Relaxed structures: amorphous Fe69P16W8Cr7

A learned potential made each cell by melting and quenching, and DFT then relaxed it at 0 K.

A cell of the glass, with its volume free (7 Cr, 69 Fe, 16 P and 8 W atoms), relaxed in r2SCAN:
100
Lattice="10.71 0 0 0 10.71 0 0 0 10.71" pbc="T T T"
Fe 8.494 2.545 0.06
P 9.908 4.802 0.053
P 6.888 7.331 0.159
Fe 0.291 2.529 0.287
Fe 6.546 0.5 0.503
Fe 10.17 8.99 0.628
Fe 4.63 1.95 0.767
Fe 3.057 7.295 0.812
W 1.304 4.799 1.23
Fe 3.871 4.351 1.349
Fe 7.82 8.988 1.262
Fe 6.327 3.551 1.375
Fe 5.352 6.196 1.398
Fe 5.396 8.87 1.384
Fe 8.996 0.733 1.639
Fe 2.508 2.286 1.705
Cr 9.401 6.709 1.67
W 0.778 0.184 1.804
Fe 2.96 9.614 2.014
Fe 9.071 3.895 2.14
Fe 1.07 7.756 2.173
P 7.256 5.358 2.351
Fe 4.727 0.314 2.528
P 6.709 1.651 2.543
P 2.77 5.998 2.84
W 0.342 2.59 2.918
Fe 6.882 7.508 3.027
Fe 9.424 9.47 3.127
Fe 4.644 2.673 3.237
Fe 6.985 10.147 3.189
Cr 4.2 7.7 3.384
Fe 5.153 5.117 3.495
Fe 2.68 3.815 3.639
W 0.323 5.178 3.642
Fe 2.525 1.109 3.81
Fe 8.527 1.641 3.921
Fe 1.393 9.412 3.943
Fe 7.064 3.637 3.996
P 10.285 7.542 3.993
Fe 8.562 5.843 4.106
Fe 10.565 0.626 4.351
Fe 5.859 1.257 4.745
P 5.924 8.767 4.741
Fe 3.683 9.82 4.721
Fe 1.779 7.196 4.798
Fe 9.406 3.636 5.047
Fe 8.238 8.126 5.029
Fe 3.458 5.548 5.235
Fe 6.107 6.349 5.363
Cr 1.221 2.67 5.489
Fe 4.934 3.662 5.521
Fe 8.007 10.578 5.519
Fe 10.299 9.227 5.724
P 1.307 4.996 5.792
Fe 1.723 0.253 5.95
Fe 10.366 6.608 6.122
Fe 4.065 7.759 6.058
Fe 7.415 2.612 6.3
W 3.794 1.527 6.425
Fe 8.329 5.368 6.435
Fe 1.883 8.649 6.595
W 9.842 1.412 6.691
Fe 6.762 8.959 6.902
P 6.124 0.565 6.971
P 6.315 4.715 7.03
Fe 10.475 4.035 7.199
P 8.658 7.557 7.334
Fe 4.278 9.843 7.335
Cr 2.696 3.928 7.393
Fe 4.414 5.805 7.621
P 0.336 10.246 7.568
Fe 1.473 6.183 7.745
Fe 8.771 9.73 7.922
P 5.196 7.928 8.044
Fe 4.887 3.355 8.128
Fe 1.541 1.887 8.213
Fe 0.125 8.143 8.437
Fe 6.943 6.528 8.477
Fe 2.328 10.3 8.547
Cr 7.67 1.15 8.623
Fe 7.832 3.893 8.567
Fe 9.624 5.833 8.671
Cr 2.874 7.848 8.728
P 9.841 2.596 8.838
W 4.665 1.021 8.995
Fe 0.889 4.302 9.284
Fe 6.415 9.361 9.489
W 10.521 0.39 9.729
Fe 2.97 5.503 9.736
Fe 8.76 7.826 9.777
P 6.321 2.635 9.914
Fe 2.908 3.116 10.006
Fe 5.421 4.763 9.986
Fe 4.884 7.115 10.029
P 8.403 10.229 10.233
Fe 0.711 6.804 10.33
Fe 4.084 9.564 10.3
Fe 2.474 0.828 10.561
Fe 7.759 5.229 10.704
Cr 1.639 9.181 10.669

A cell of the glass, with its volume free (7 Cr, 69 Fe, 16 P and 8 W atoms), relaxed in r2SCAN:
100
Lattice="10.6988 0 0 0 10.6988 0 0 0 10.6988" pbc="T T T"
P 10.34 6.853 0.005
Fe 6.249 3.588 0.13
P 6.494 0.891 0.283
Fe 4.219 7.63 0.35
P 2.58 9.445 0.435
W 3.917 5.072 0.715
Fe 8.416 2.111 0.844
Cr 1.002 4.994 0.811
Fe 1.862 7.276 0.756
P 1.342 2.173 0.864
Fe 4.298 2.213 0.887
Fe 6.481 5.871 1.019
Cr 10.481 0.498 1.152
Fe 9.314 8.658 1.332
Fe 6.242 8.285 1.645
Fe 2.754 0.542 1.75
Fe 10.188 3.355 1.91
Fe 9.124 6.136 1.936
Fe 7.892 0.038 2.025
Fe 2.552 3.429 2.103
Fe 7.822 4.081 2.152
Fe 5.324 10.676 2.205
Fe 6.401 2.139 2.316
Fe 1.264 9.326 2.381
Fe 3.708 8.838 2.504
P 4.923 6.696 2.587
Fe 5.219 4.257 2.774
Fe 2.86 5.853 2.85
W 0.67 6.898 3.047
P 7.665 8.781 3.182
Cr 0.895 1.698 3.306
Fe 9.938 10.295 3.359
Fe 3.942 1.841 3.479
Fe 8.82 1.849 3.493
W 7.18 6.182 3.572
Fe 0.826 4.44 3.656
Fe 9.386 7.91 3.988
P 3.334 4.008 4.084
P 7.007 3.504 4.237
Fe 9.127 4.261 4.176
Fe 5.535 8.352 4.213
P 4.617 10.359 4.335
Fe 6.317 1.244 4.538
Fe 2.593 7.935 4.472
W 2.176 10.664 4.466
P 0.449 8.975 4.659
Fe 4.734 6.017 4.833
W 8.029 10.29 5.005
P 10.46 2.71 5.142
P 9.135 6.203 5.221
Fe 2.299 5.488 5.344
Fe 2.096 2.687 5.565
W 5.089 3.488 5.635
Fe 7.441 7.759 5.674
Fe 10.504 0.497 5.774
Fe 0.508 6.979 5.809
Fe 4.167 1.099 5.944
Fe 8.239 2.443 6.153
Fe 7.384 5.044 6.248
Fe 10.629 4.706 6.302
Fe 3.643 9.332 6.281
P 5.291 7.542 6.457
Fe 6.075 9.807 6.541
Fe 9.569 8.719 6.595
Fe 1.276 9.193 6.708
Cr 2.8 7.181 6.934
Fe 6.219 1.439 7.146
Fe 2.075 0.622 7.167
Fe 4.467 5.427 7.284
Fe 8.56 0.081 7.473
Fe 9.178 6.455 7.504
W 0.333 2.423 7.625
Fe 2.076 4.686 7.641
Fe 3.486 2.566 7.711
Fe 6.195 3.748 7.981
Fe 8.997 3.863 8.042
Fe 7.159 7.743 8.055
Fe 4.229 0.079 8.164
W 0.68 7.265 8.422
Cr 4.599 8.251 8.537
Fe 0.032 0.068 8.613
P 7.582 5.454 8.774
Fe 2.372 9.181 8.844
Fe 6.603 10.298 8.907
Cr 7.892 2.058 9.05
Fe 0.205 4.877 9.105
Fe 9.178 8.684 9.063
P 4.314 4.09 9.272
Fe 2.973 6.252 9.312
Fe 5.161 1.854 9.367
Fe 5.583 6.027 9.455
Fe 2.256 0.897 9.696
Fe 2.179 3.423 9.82
Fe 10.418 2.609 10.03
P 6.283 8.385 10.124
Fe 8.718 10.662 10.276
Fe 8.079 7.077 10.45
Fe 0.436 9.127 10.45
Cr 8.794 4.518 10.641
Fe 4.641 10.208 10.604

A cell of the glass, with its volume free (7 Cr, 69 Fe, 16 P and 8 W atoms), relaxed in r2SCAN:
100
Lattice="10.693 0 0 0 10.693 0 0 0 10.693" pbc="T T T"
Fe 1.354 4.065 0.136
W 5.059 6.375 0.238
Fe 6.695 10.543 0.274
Fe 3.809 4.016 0.45
Fe 9.005 1.455 0.561
Fe 7.163 8.082 0.763
Fe 2.599 1.751 1.046
Fe 6.21 4.014 0.979
Fe 2.496 5.922 1.128
Fe 0.365 0.188 1.18
Fe 4.93 9.098 1.235
Fe 0.832 8.011 1.416
Fe 2.508 9.989 1.516
P 0.277 2.613 1.623
P 8.965 6.718 1.645
Fe 8.623 4.002 1.652
Fe 9.133 9.299 1.745
Fe 4.666 0.691 1.873
Fe 6.945 1.793 1.978
Fe 0.15 5.265 2.044
P 4.592 2.935 2.222
Fe 6.878 5.871 2.25
Fe 3.296 7.734 2.373
Fe 4.518 5.465 2.636
Cr 2.305 3.776 2.662
Fe 6.941 10.058 2.697
P 5.595 7.761 2.881
Fe 9.466 0.855 3.037
Fe 10.312 7.462 3.399
Fe 0.512 9.833 3.395
Fe 1.403 1.389 3.484
Fe 2.158 6.02 3.549
Fe 7.869 7.726 3.454
P 8.379 2.756 3.646
W 3.736 9.785 3.736
Fe 10.486 3.392 3.782
W 6.276 3.77 3.805
Fe 8.743 5.3 3.874
P 5.511 0.692 4.028
Fe 3.646 1.998 4.134
P 0.289 5.538 4.548
Fe 1.676 8.104 4.603
Cr 8.86 9.53 4.619
Cr 6.221 6.227 4.748
Fe 4.069 7.166 4.683
Fe 3.998 4.555 4.841
Fe 6.1 9.045 4.84
Fe 7.469 0.997 4.992
Fe 1.707 3.714 5.222
Fe 2.071 10.608 5.401
Fe 5.399 2.386 5.846
Fe 10.065 7.283 5.827
Fe 0.05 1.974 5.854
Fe 8.214 3.076 5.904
P 10.682 10.177 5.865
P 8.076 5.582 6.105
P 3.41 8.804 6.079
Fe 4.747 0.077 6.158
W 2.059 6.008 6.348
Fe 7.55 7.778 6.343
W 2.736 1.945 6.491
Fe 6.072 4.494 6.477
Cr 10.195 4.654 6.585
P 7.137 9.958 6.673
Fe 4.56 6.247 6.934
Fe 8.916 0.547 6.974
Fe 1.302 8.665 6.989
Fe 3.673 4.092 7.173
Fe 5.374 8.586 7.315
Fe 9.75 8.94 7.678
Fe 6.867 2.238 7.85
Fe 0.817 0.645 7.87
P 4.677 1.727 7.997
Fe 1.249 3.573 7.952
Fe 3.107 10.278 7.999
Fe 7.895 4.473 8.057
Fe 8.807 6.668 8.066
W 9.576 2.56 8.218
Fe 0.525 6.716 8.157
Fe 3.255 7.84 8.295
Fe 5.887 10.636 8.584
Cr 6.244 6.658 8.652
W 5.434 4.361 9.059
Fe 7.717 8.855 9.091
Cr 2.851 5.452 9.156
P 7.968 0.822 9.281
Cr 2.974 2.572 9.311
Fe 10.125 4.803 9.396
Fe 1.076 8.846 9.519
Fe 9.898 10.363 9.616
P 5.302 8.619 9.685
P 1.777 0.266 9.969
Fe 0.482 2.084 10.002
Fe 7.792 3.131 10.082
Fe 9.631 7.657 10.162
Fe 4.034 10.608 10.236
P 0.966 6.43 10.344
W 7.768 5.682 10.375
Fe 5.31 2.007 10.542
Fe 3.074 8.005 10.619

A cell of the glass, with its volume free (7 Cr, 69 Fe, 16 P and 8 W atoms), relaxed in r2SCAN:
100
Lattice="10.7069 0 0 0 10.7069 0 0 0 10.7069" pbc="T T T"
Fe 1.746 6.628 0.003
Fe 1.666 2.474 0.069
W 9.098 8.82 0.057
Fe 9.415 2.518 0.158
Fe 6.677 10.403 0.401
W 0.184 4.759 0.925
Fe 1.592 9.06 1.033
P 7.773 4.008 1.14
W 8.284 6.442 1.174
W 4.392 9.491 1.303
P 3.474 2.565 1.54
Fe 2.886 4.741 1.498
Fe 0.021 7.384 1.478
Fe 8.751 0.164 1.587
P 0.103 1.742 1.712
Fe 5.475 3.687 1.727
Cr 5.599 6.282 1.802
Fe 2.367 0.654 1.877
Fe 5.175 1.217 2.021
Cr 2.943 7.126 2.101
Fe 6.793 8.548 2.09
Fe 0.177 10.261 2.511
Cr 7.566 2.046 2.669
Fe 9.63 3.683 2.697
Fe 1.52 3.093 2.931
W 8.969 8.613 3.037
P 6.597 10.499 2.997
P 2.697 9.277 3.107
Fe 7.42 4.695 3.227
Fe 1.257 5.511 3.185
Fe 9.616 6.032 3.366
Fe 4.818 8.024 3.585
Fe 4.554 5.308 3.782
W 0.714 8.043 3.805
Fe 4.345 10.603 3.843
Fe 10.336 1.545 3.923
Fe 3.635 2.399 3.891
P 5.761 3.298 3.921
Fe 7.065 6.954 4.048
Fe 1.744 0.153 4.522
Fe 8.388 0.228 4.454
Fe 2.834 7.064 4.623
Fe 5.988 1.277 4.913
Fe 10.63 3.891 4.93
Fe 2.551 4.5 4.929
Fe 8.353 2.845 5.038
Fe 6.562 9.227 5.029
P 8.626 5.455 5.259
Fe 10.413 9.86 5.275
Fe 6.474 4.89 5.428
Fe 9.362 7.603 5.369
Fe 0.524 6.086 5.688
Fe 3.575 9.239 5.661
P 3.564 0.997 5.762
Fe 1.607 2.313 5.786
Cr 4.939 6.746 6.042
Fe 10.044 1.228 6.271
Fe 4.328 3.317 6.309
Cr 1.13 8.348 6.519
P 8.553 9.4 6.457
P 6.65 2.919 6.632
P 2.718 6.312 6.717
Fe 7.364 7.135 6.655
Cr 7.495 0.743 6.944
P 10.392 3.224 7.109
P 5.373 8.914 7.123
Fe 1.693 4.254 7.244
W 1.798 10.701 7.217
Fe 9.457 5.336 7.426
Fe 4.395 0.399 7.769
Fe 6.488 4.934 7.807
Fe 9.733 7.796 7.816
Fe 3.216 8.461 7.995
Fe 10.135 10.16 8.134
Fe 4.013 4.94 8.159
Fe 8.445 2.697 8.305
Fe 1.138 6.393 8.309
Fe 2.875 2.291 8.47
Fe 5.492 2.836 8.593
Fe 5.419 7.134 8.576
Cr 7.429 9.228 8.58
Fe 0.291 1.63 8.728
P 6.366 0.686 9.062
Fe 0.072 4.023 9.195
W 7.838 6.791 9.158
Fe 0.877 8.671 9.373
Fe 4.975 9.526 9.449
Fe 8.614 0.653 9.685
P 2.171 4.614 9.743
Fe 2.44 10.662 9.747
Fe 8.54 4.524 9.799
Fe 10.167 6.492 9.894
Fe 6.166 5.035 10.217
Fe 4.134 3.634 10.319
P 3.193 8.316 10.276
Fe 4.411 1.189 10.425
Fe 4.082 6.127 10.443
Fe 0.189 0.182 10.7
Fe 6.742 2.31 10.679
Fe 6.197 7.866 10.703
